Relaxed surfaces of HgCuAgSnTe4 (I-4)

Miller indices refer to the conventional cell with roughly a = 6.4 Å, c = 12.5 Å. A slab's termination, or an adsorbate's site, needn't be the most stable one. Unless it was free, the lattice is the bulk crystal's, which may come from another functional.

A (101) slab (6 Ag, 6 Cu, 6 Hg, 6 Sn and 24 Te atoms), relaxed in r2SCAN+rVV10 with the first 26 atoms held:
48
Lattice="7.6661 0 0 -2.3779 11.5842 0 0 0 31.3948" pbc="T T F"
Ag 3.833 5.249 11.449
Ag -1.189 11.041 11.449
Te 0.068 1.837 12.281
Te 2.712 7.629 12.281
Hg 5.022 1.207 12.865
Hg 0 6.999 12.865
Te 3.577 3.544 13.603
Te -1.445 9.336 13.603
Cu 1.189 2.957 14.281
Cu 3.833 8.749 14.281
Te 0.033 5.116 14.997
Te 2.677 10.908 14.997
Sn 5.022 4.707 15.697
Sn 0 10.499 15.697
Te 1.077 1.33 16.244
Te 3.721 7.122 16.244
Ag 6.211 0.664 17.114
Ag 1.189 6.456 17.114
Te 5.09 3.044 17.946
Te 0.068 8.836 17.946
Hg 2.378 2.414 18.53
Hg 5.022 8.206 18.53
Te 0.933 4.751 19.268
Te 3.577 10.543 19.268
Cu 6.211 4.164 19.946
Cu 1.189 9.956 19.946
Te 1.508 8.305 7.709
Te 6.373 2.689 7.93
Hg 7.3 0.275 8.493
Te 2.75 4.148 9.118
Cu -0.385 7.625 9.085
Cu 4.269 2.181 9.239
Te 5.408 9.41 9.376
Sn 2.606 9.233 9.989
Sn 0.262 3.62 10.123
Te 3.752 0.14 10.579
Te 6.394 5.906 10.62
Te 2.476 0.56 20.704
Te 4.978 6.325 20.651
Sn 7.396 0.387 21.238
Sn 2.331 5.708 21.47
Te 0.851 8.154 21.8
Te 6.282 2.733 22.072
Ag 3.594 2.489 22.286
Ag 5.734 8.251 22.367
Hg 2.893 9.342 22.966
Te 5.136 10.514 23.727
Te 2.35 4.384 23.77

A (101) slab (3 Ag, 3 Cu, 3 Hg, 3 Sn and 12 Te atoms), relaxed in r2SCAN+rVV10 with the first 12 atoms held:
24
Lattice="6.3671 0 0 -3.1835 6.9738 0 0 0 30.657" pbc="T T F"
Te 1.484 6.273 11.544
Hg 3.184 4.067 12.127
Te 1.657 1.782 12.865
Cu 0 6.828 13.543
Te -1.484 4.88 14.259
Sn 0 2.614 14.96
Te 4.71 0.427 15.506
Ag 3.184 5.374 16.376
Te 1.484 3.366 17.209
Hg 3.184 1.161 17.792
Te -1.526 5.85 18.53
Cu 0 3.921 19.208
Te 1.814 4.814 7.355
Te 1.635 0.647 8.364
Cu 2.733 2.896 8.579
Sn -0.004 5.503 9.263
Te 4.799 3.218 9.977
Ag 0.176 1.129 10.601
Te 4.772 2.041 19.997
Sn 3.221 6.762 20.709
Te 1.636 4.347 21.167
Ag 2.837 1.862 21.859
Hg -0.149 5.759 22.512
Te 1.202 0.434 23.47

A (112) slab (3 Ag, 3 Cu, 3 Hg, 3 Sn and 12 Te atoms), relaxed in r2SCAN+rVV10 with the first 8 atoms held:
24
Lattice="7.6661 0 0 0 9.0044 0 0 0 22.7832" pbc="T T F"
Te 1.077 6.724 10.844
Te 0.933 2.281 11.042
Te 5.09 0.123 11.089
Te 5.055 4.38 11.137
Hg 2.378 0 11.939
Cu 6.211 2.251 11.939
Sn 2.378 4.502 11.939
Ag 6.211 6.753 11.939
Te 3.81 2.208 7.171
Te 3.634 6.779 7.343
Te 0.171 4.601 7.439
Te 0.06 8.855 7.454
Hg 5.17 4.509 8.19
Ag 1.261 2.217 8.275
Cu 1.23 6.733 8.282
Sn 5.061 8.994 8.281
Te 6.166 2.112 14.511
Te 5.946 7.041 14.72
Te 2.359 4.639 14.782
Te 2.156 8.916 14.8
Hg 7.193 4.626 14.889
Ag 3.517 2.206 14.951
Cu 3.492 6.842 14.967
Sn 7.346 0.096 16.244

A (110) slab (3 Ag, 3 Cu, 3 Hg, 3 Sn and 12 Te atoms), relaxed in r2SCAN+rVV10 with the first 8 atoms held:
24
Lattice="7.6661 0 0 -2.3779 7.288 0 0 0 25.8077" pbc="T T F"
Te 2.576 6.438 11.702
Hg 0 0 11.825
Sn 2.644 3.644 11.825
Te -0.033 2.842 11.947
Te 4.089 2.747 14.046
Ag 3.833 0 14.076
Cu -1.189 3.644 14.076
Te -1.077 6.193 14.106
Te -0.281 2.635 7.084
Sn 5.34 7.068 7.092
Te 2.509 6.572 7.392
Hg 2.026 3.889 7.873
Ag -1.152 3.613 9.513
Te 3.91 2.551 9.587
Te -1.007 6.388 9.553
Cu 1.391 7.268 9.58
Te 0.046 2.762 16.125
Te 2.635 6.336 16.382
Sn 5.284 7.257 16.364
Hg 2.839 3.421 16.583
Cu 3.525 0.272 17.968
Ag 6.146 3.908 18.017
Te -1.029 6.5 18.631
Te 4.004 2.522 18.869

A (102) slab (5 Ag, 5 Cu, 5 Hg, 5 Sn and 20 Te atoms), relaxed in r2SCAN+rVV10 with the first 8 atoms held:
40
Lattice="6.3671 0 0 0 17.7807 0 0 0 23.6158" pbc="T T F"
Te 1.526 4.134 11.644
Ag 3.184 1.936 11.823
Sn 3.184 6.381 11.823
Cu 3.184 10.826 11.823
Te 1.657 12.87 11.794
Hg 3.184 15.271 11.823
Te 1.699 8.752 11.88
Te 1.484 17.548 11.972
Te 1.697 13.446 6.974
Te 1.214 4.359 7.131
Te 1.345 8.858 7.198
Te 1.569 17.487 7.376
Hg 2.687 2.277 8.007
Ag 2.538 6.543 7.996
Cu 2.811 15.413 8.047
Sn 2.56 11.13 8.08
Ag 0.335 13.001 9.337
Cu 0.167 4.222 9.436
Te 4.775 6.142 9.526
Te 4.82 15.145 9.49
Sn 6.314 17.511 9.611
Te 4.942 2.167 9.688
Hg 6.3 8.473 9.676
Te 4.721 10.991 9.762
Te 4.781 10.646 13.846
Te 4.931 1.719 13.985
Hg 6.285 4.323 13.974
Sn 6.286 12.99 14.022
Te 4.894 15.412 14.097
Cu 0.129 17.429 14.148
Te 4.652 6.578 14.187
Ag 0.337 8.578 14.321
Sn 2.685 1.854 15.521
Ag 2.67 15.121 15.599
Cu 2.65 6.323 15.677
Hg 2.659 10.45 15.694
Te 1.551 4.197 16.357
Te 1.338 12.896 16.375
Te 1.402 17.415 16.371
Te 1.512 8.241 16.76

A (123) slab (5 Ag, 5 Cu, 5 Hg, 5 Sn and 20 Te atoms), relaxed in r2SCAN+rVV10 with the first 15 atoms held:
40
Lattice="7.6661 0 0 -2.6441 13.9895 0 0 0 26.0043" pbc="T T F"
Te -0.299 6.572 10.874
Hg 2.378 1.898 11.305
Te 3.679 4.386 11.768
Cu 3.567 13.714 11.891
Te -0.334 2.001 12.157
Sn -0.266 11.541 12.477
Te 1.179 13.919 12.765
Ag 3.567 9.368 13.064
Te 4.723 11.868 13.22
Hg -0.266 7.194 13.65
Te 1.035 9.682 14.113
Cu 3.567 5.021 14.236
Te 4.688 7.297 14.503
Sn -0.266 2.848 14.823
Te 1.179 5.226 15.11
Sn 4.957 1.065 7.202
Te 2.62 5.455 7.455
Te 6.223 3.513 7.907
Cu 1.056 3.594 7.892
Te 2.333 1.492 8.492
Ag -1.529 13.163 8.995
Te 3.478 13.407 9.344
Hg 2.46 10.895 9.584
Te -0.362 10.836 9.722
Sn 2.365 6.18 10.045
Cu -1.408 8.632 10.126
Te 3.784 8.619 10.383
Ag 6.176 3.983 10.592
Ag 3.179 0.298 15.408
Te 4.621 2.954 15.439
Hg 4.442 12.615 16.028
Cu 0.884 10.513 16.542
Te 0.857 1.087 16.601
Sn 4.631 8.54 17.045
Te 1.942 12.729 17.138
Hg 5.186 4.761 17.289
Ag 0.487 6.695 17.277
Te -1.502 10.787 17.445
Te 2.061 8.786 18.021
Te 5.896 6.743 18.868

A (213) slab (5 Ag, 5 Cu, 5 Hg, 5 Sn and 20 Te atoms), relaxed in r2SCAN+rVV10 with the first 14 atoms held:
40
Lattice="7.6661 0 0 2.6441 13.9895 0 0 0 25.8127" pbc="T T F"
Sn 5.022 7.744 10.99
Te 7.734 12.431 11.374
Ag 8.855 9.918 11.576
Te 0.933 0.537 11.891
Hg 5.022 12.091 12.163
Te 5.055 2.539 12.529
Cu 6.211 0.275 12.749
Te 1.077 4.878 12.857
Sn 2.378 2.448 13.335
Te 5.09 7.135 13.719
Ag 6.211 4.622 13.922
Te 8.599 9.231 14.236
Hg 2.378 6.795 14.508
Te 5.055 11.233 14.875
Te 6.395 11.568 7.124
Te 2.724 13.36 7.657
Te 3.826 1.721 8.171
Cu 4.273 11.604 8.489
Hg 7.329 9.6 8.626
Sn 7.848 13.419 8.733
Te 7.901 3.782 8.78
Ag 1.309 1.288 9.237
Te 3.73 5.889 9.407
Hg 5.368 3.524 9.787
Te 7.8 7.607 10.326
Cu 1.471 5.266 10.365
Te 3.727 10.21 10.479
Cu 6.244 8.9 15.197
Te 8.819 13.586 15.222
Ag 6.155 13.51 15.717
Sn 2.377 11.083 15.784
Te 2.477 1.973 16.139
Hg 7.321 1.901 16.249
Te 6.081 4.283 16.68
Cu 3.609 4.088 16.825
Te 2.407 6.189 17.282
Te 6.363 8.499 17.688
Ag 3.675 8.535 17.933
Te 9.574 10.5 18.379
Sn 7.452 6.033 18.619

A (114) slab (5 Ag, 5 Cu, 5 Hg, 5 Sn and 20 Te atoms), relaxed in r2SCAN+rVV10 with the first 14 atoms held:
40
Lattice="9.0044 0 0 4.5022 10.9352 0 0 0 27.1393" pbc="T T F"
Sn 4.502 7.228 12.173
Hg 9.004 7.228 12.173
Te 4.625 10.019 12.309
Te 8.882 10.068 12.276
Te 6.783 2.659 13.262
Te 2.221 2.457 13.401
Cu 6.753 10.842 13.45
Ag 11.255 10.842 13.45
Hg 4.502 3.521 14.728
Sn 9.004 3.521 14.728
Te 4.38 6.361 14.83
Te 9.127 6.312 14.864
Te 6.783 9.887 15.816
Te 11.226 9.685 15.955
Te 9.159 5.463 7.667
Te 6.905 10.053 8.046
Te 11.084 9.616 8.212
Ag 7.652 7.505 8.659
Cu 10.447 7.257 8.84
Te 8.893 3.178 9.356
Hg 4.516 10.18 9.456
Sn 4.538 0.003 9.623
Te 4.736 2.734 9.665
Ag 2.25 3.277 10.718
Cu 6.869 3.553 10.848
Te 6.692 6.131 10.904
Te 11.311 6.132 10.924
Ag 6.737 7.039 16.232
Cu 11.245 7.044 16.205
Hg 8.948 0.191 16.743
Ag 2.314 4.359 16.739
Sn 9.01 10.905 17.252
Te 9.051 2.822 17.53
Te 4.531 2.753 17.553
Cu 6.763 3.799 17.743
Sn 5.092 8.157 18.498
Te 2.839 6.27 18.694
Te 6.984 6.039 18.865
Hg 9.44 7.556 18.924
Te 8.635 10.022 19.803

A (121) slab (4 Ag, 4 Cu, 4 Hg, 4 Sn and 16 Te atoms), relaxed in r2SCAN+rVV10 with the first 12 atoms held:
32
Lattice="7.6661 0 0 0.2662 11.8227 0 0 0 25.1215" pbc="T T F"
Te 5.356 5.916 10.773
Hg 2.644 5.084 10.983
Te 3.987 10.312 11.233
Ag 1.455 9.311 11.677
Te 2.677 2.409 11.952
Sn 7.666 1.714 12.371
Te 1.199 6.782 12.751
Cu 6.477 5.941 13.065
Te 0.334 11 13.548
Hg 5.288 10.168 13.759
Te 6.365 3.573 14.008
Ag 3.833 2.572 14.452
Te 3.715 9.168 7.308
Te 2.942 0.176 7.786
Cu 1.992 7.634 8.219
Te 1.887 5.15 8.288
Hg 0.453 0.062 8.897
Te 7.862 9.114 9.177
Ag 7.22 4.436 9.395
Sn 5.212 8.463 9.632
Te 6.246 1.818 9.917
Cu 3.793 0.799 10.162
Te 5.219 7.444 14.66
Sn 2.528 6.79 15.196
Te 3.624 0.059 15.563
Cu 1.43 10.952 15.937
Hg 0.481 2.974 16.07
Te 2.85 4.321 16.433
Ag 6.82 8.311 16.589
Te 1.728 8.65 17.073
Sn 5.887 10.841 17.279
Te 0.115 0.764 17.666

A (103) slab (3 Ag, 3 Cu, 3 Hg, 3 Sn and 12 Te atoms), relaxed in r2SCAN+rVV10 with the first 10 atoms held:
24
Lattice="6.3671 0 0 -3.1835 11.3892 0 0 0 24.5527" pbc="T T F"
Ag 0 11.12 10.415
Te 1.526 1.922 10.669
Sn 3.184 4.091 11.282
Te 1.699 6.405 11.802
Cu 3.184 8.451 12.15
Te 1.657 10.462 12.52
Hg 0 1.421 13.017
Te 4.668 3.625 13.608
Ag 0 5.781 13.884
Te -1.657 7.972 14.137
Te 1.439 7.356 7.199
Te 4.732 0.41 8.134
Sn 2.625 9.355 8.505
Te 4.59 4.42 8.904
Cu -0.518 2.296 9.303
Hg 0.09 6.409 9.477
Te -1.629 8.89 10.158
Sn -0.083 10.223 14.722
Cu 2.654 3.631 15.065
Te 1.759 1.246 15.28
Hg 2.58 7.425 15.852
Te 1.238 5.141 16.348
Ag 3.006 11.272 16.397
Te 1.146 9.599 17.133

A (312) slab (6 Ag, 6 Cu, 6 Hg, 6 Sn and 24 Te atoms), relaxed in r2SCAN+rVV10 with the first 16 atoms held:
48
Lattice="7.6661 0 0 -2.9103 17.1329 0 0 0 24.5266" pbc="T T F"
Ag 1.189 1.917 11.03
Hg 2.378 6.2 11.03
Cu 3.567 10.484 11.03
Sn 4.756 14.767 11.03
Te 2.078 15.513 11.347
Te 1.179 11.231 11.527
Te 6.323 2.864 11.581
Te -0.334 6.859 11.581
Hg 5.022 0.734 12.945
Cu 6.211 5.017 12.945
Sn -0.266 9.3 12.945
Ag 0.923 13.584 12.945
Te 4.723 10.047 13.263
Te 3.823 5.765 13.442
Te 2.31 1.393 13.496
Te -1.61 14.531 13.496
Te 0.765 14.037 7.213
Te 6.119 5.161 7.402
Te -0.304 9.501 7.407
Te 4.726 0.89 7.586
Sn 1.641 7.601 7.762
Cu 0.832 5.192 7.992
Ag 2.995 13.25 8.299
Hg 7.128 0.187 8.412
Hg 0.268 11.866 8.853
Cu 1.268 15.835 8.927
Ag 6.324 7.471 9.019
Sn 5.048 3.281 9.1
Te 2.315 3.834 9.453
Te 3.671 8.34 9.641
Te -1.242 16.623 9.702
Te 4.937 12.278 9.768
Sn 2.421 3.856 14.826
Cu -1.708 16.639 14.903
Ag 3.574 8.099 14.957
Hg 4.998 12.282 14.976
Te -0.231 4.614 15.175
Te 2.287 13.094 15.276
Te 6.367 0.212 15.38
Te 0.908 9.208 15.527
Cu 0.432 11.629 16.112
Ag 5.75 2.698 16.204
Hg -0.925 7.222 16.177
Te -0.606 15.642 17.036
Sn 2.329 15.269 17.161
Te 3.742 4.104 17.36
Te 4.335 6.854 17.443
Te -1.296 12.909 17.357

A (105) slab (5 Ag, 5 Cu, 5 Hg, 5 Sn and 20 Te atoms), relaxed in r2SCAN+rVV10 with the first 14 atoms held:
40
Lattice="6.3671 0 0 -3.1835 17.0842 0 0 0 25.769" pbc="T T F"
Cu 3.184 11.566 11.054
Te 4.668 6.545 11.501
Sn 3.184 1.541 11.632
Te 1.657 13.46 11.825
Ag 0 8.6 12.21
Te 1.699 3.701 12.61
Hg 3.184 15.659 12.788
Te -1.657 10.694 12.903
Cu 3.184 5.634 13.366
Te 4.668 0.613 13.814
Sn 0 12.693 13.944
Te 1.657 7.527 14.137
Ag 0 2.668 14.522
Te -1.484 14.853 14.922
Te 4.714 8.249 7.289
Te 2.519 14.617 7.894
Te 1.433 5.556 8.147
Hg -1.794 10.685 8.282
Ag 3.2 3.68 8.642
Cu 2.674 16.73 9.187
Te -1.871 13.13 9.342
Sn 3.058 7.514 9.379
Te 5.044 2.054 9.59
Ag 0.523 14.929 9.738
Te 1.606 9.723 10.196
Hg 0.115 4.634 10.451
Te -1.539 16.583 10.584
Hg 3.319 9.615 15.108
Te 4.701 4.75 15.208
Cu 0.15 16.726 15.804
Te 1.632 11.814 16.054
Sn -0.035 6.781 16.293
Te 1.518 1.392 16.516
Ag 2.767 14.334 16.476
Hg 2.474 3.963 16.89
Cu -0.116 10.367 16.872
Sn 5.083 1.453 17.443
Te 4.619 8.695 17.438
Te 1.236 15.889 17.984
Te 1.388 5.92 18.445
